Relaxed structures: I41/amd CaCrO4(100) on C2/m HgCdO2(100)

1 cell of CaCrO4(100) on 2 of HgCdO2(100), with [001] along [001]; the film is strained by +3.4% and −4.0% in the plane and +0.0% along its normal. The learned potential PET-MAD placed the film on the substrate, for up to three pairs of terminations. DFT then relaxed up to 6 Å on each side of the interface, with the rest of the substrate held and the rest of the film rigid, and the same atoms of each slab alone.

The interface (10 Ca, 16 Cd, 10 Cr, 16 Hg and 72 O atoms), relaxed in r2SCAN+rVV10:
124
Lattice="0 6.4658 0 -6.9265 0 0 0 0 53.76" pbc="T T F"
O -5.194 3.6 7.03
O -1.731 3.6 7.03
Hg -5.194 5.488 7.554
Hg -1.73 5.488 7.554
Cd -3.464 2.368 7.662
Cd 0 2.368 7.662
O -5.196 0.922 8.105
O -1.732 0.922 8.105
O -6.926 2.713 9.906
O -3.463 2.713 9.906
Cd -5.196 1.331 10.441
Cd -1.732 1.331 10.441
Hg -3.463 4.574 10.519
Hg 0 4.574 10.519
O -3.465 6.443 11.112
O -0.002 6.443 11.112
O -5.195 1.889 12.681
O -1.732 1.889 12.681
Cd -3.463 0.526 13.367
Cd 0 0.526 13.367
Hg -5.195 3.759 13.367
Hg -1.732 3.759 13.367
O -5.195 5.628 14.052
O -1.732 5.628 14.052
O -3.463 1.137 15.595
O 0 1.137 15.595
Hg -3.463 3.007 16.281
Hg 0 3.007 16.281
Cd -5.195 6.24 16.281
Cd -1.732 6.24 16.281
O -3.463 4.877 16.966
O 0 4.877 16.966
O -5.195 0.385 18.509
O -1.732 0.385 18.509
Hg -5.195 2.255 19.195
Hg -1.732 2.255 19.195
Cd -3.463 5.488 19.195
Cd 0 5.488 19.195
O -5.195 4.125 19.88
O -1.732 4.125 19.88
O -3.463 6.099 21.423
O 0 6.099 21.423
Hg -3.463 1.503 22.109
Hg 0 1.503 22.109
Cd -5.195 4.736 22.109
Cd -1.732 4.736 22.109
O -3.463 3.373 22.794
O 0 3.373 22.794
O -5.189 5.324 24.33
O -1.721 5.34 24.326
Hg -5.185 0.71 25.01
Hg -1.736 0.721 25.025
Cd -0.005 3.945 24.992
Cd -3.454 3.975 25.017
O -5.184 2.571 25.674
O -1.746 2.575 25.712
O -6.863 4.509 27.179
O -3.378 4.627 27.213
Hg -3.489 0.021 27.932
Cd -5.23 3.189 27.861
Cd -1.765 3.176 27.928
Hg -0.032 6.378 27.877
O -0.212 1.701 28.742
O -3.625 1.883 28.688
O -4.402 4.442 29.825
O -0.976 4.755 29.763
O -3.002 0.007 30.959
O -5.578 0.099 31.007
Ca -4.264 2.197 30.995
Ca -0.817 0.809 31.052
Cr -4.324 5.495 31.075
O -6.445 2.967 31.193
Cr -0.848 3.924 31.165
O -2.097 2.855 31.267
O -4.308 4.59 32.42
O -0.824 5.032 32.364
O -4.231 1.678 33.34
O -0.748 1.277 33.36
Cr -0.773 2.285 34.649
O -2.037 3.327 34.595
O -2.952 6.117 34.623
Cr -4.212 0.699 34.654
O -6.404 3.287 34.671
Ca -4.224 3.943 34.665
Ca -0.762 5.506 34.654
O -5.514 6.173 34.697
O -0.843 1.308 35.959
O -4.144 1.687 35.961
O -4.303 4.544 36.905
O -0.683 4.924 36.908
O -5.465 0.066 38.241
O -2.909 0.067 38.242
Ca -0.745 0.734 38.237
Ca -4.239 2.263 38.239
O -6.445 2.934 38.234
O -2.076 2.931 38.237
Cr -0.777 3.957 38.238
Cr -4.207 5.507 38.238
O -4.306 4.541 39.569
O -0.681 4.92 39.571
O -0.839 1.311 40.516
O -4.146 1.691 40.518
Cr -4.208 0.715 41.825
Cr -0.777 2.283 41.825
O -6.402 3.274 41.808
O -5.509 6.189 41.803
O -2.039 3.326 41.865
Ca -4.227 3.984 41.862
Ca -0.758 5.479 41.861
O -2.946 6.138 41.862
O -0.765 1.266 43.111
O -4.223 1.727 43.115
O -4.237 4.583 44.143
O -0.743 4.884 44.144
Ca -0.757 0.668 45.327
Ca -4.222 2.316 45.335
O -5.498 0.141 45.542
O -2.941 0.13 45.531
O -6.406 2.849 45.526
O -2.037 2.858 45.513
Cr -0.754 3.903 45.475
Cr -4.225 5.551 45.483
O -4.222 4.534 46.717
O -0.759 4.909 46.716

The strained slab of I41/amd CaCrO4(100) alone (10 Ca, 10 Cr and 40 O atoms), relaxed in r2SCAN+rVV10:
60
Lattice="0 6.4658 0 -6.9265 0 0 0 0 30.24" pbc="T T F"
O -4.208 4.537 6.679
O -0.771 4.897 6.678
O -5.499 0.136 7.856
O -2.942 0.128 7.898
O -6.407 2.84 7.866
O -2.039 2.848 7.905
Cr -0.756 3.895 7.924
Cr -4.224 5.547 7.92
Ca -0.756 0.654 8.059
Ca -4.224 2.32 8.056
O -4.25 4.569 9.253
O -0.732 4.88 9.252
O -0.754 1.262 10.278
O -4.234 1.716 10.279
O -2.042 3.317 11.522
Ca -4.229 3.977 11.53
Ca -0.76 5.467 11.53
O -2.947 6.128 11.524
Cr -4.212 0.703 11.569
Cr -0.777 2.276 11.568
O -6.403 3.271 11.597
O -5.512 6.174 11.596
O -0.844 1.299 12.874
O -4.146 1.679 12.876
O -4.305 4.535 13.82
O -0.685 4.916 13.823
O -6.447 2.926 15.149
O -5.467 0.057 15.155
O -2.911 0.059 15.156
Ca -0.747 0.726 15.152
Ca -4.24 2.255 15.154
O -2.078 2.922 15.152
Cr -0.779 3.949 15.153
Cr -4.209 5.498 15.153
O -4.308 4.532 16.484
O -0.683 4.912 16.486
O -0.841 1.302 17.43
O -4.148 1.683 17.433
Cr -4.21 0.707 18.739
Cr -0.779 2.274 18.739
O -6.404 3.266 18.723
O -5.511 6.181 18.717
O -2.041 3.317 18.78
Ca -4.229 3.976 18.777
Ca -0.76 5.47 18.776
O -2.948 6.13 18.776
O -0.767 1.257 20.026
O -4.225 1.718 20.03
O -4.239 4.575 21.058
O -0.744 4.875 21.059
Ca -0.759 0.659 22.241
Ca -4.224 2.308 22.25
O -2.943 0.121 22.445
O -6.408 2.841 22.441
O -2.039 2.85 22.428
Cr -0.756 3.894 22.389
Cr -4.227 5.543 22.397
O -5.5 0.132 22.457
O -4.224 4.526 23.632
O -0.761 4.901 23.631
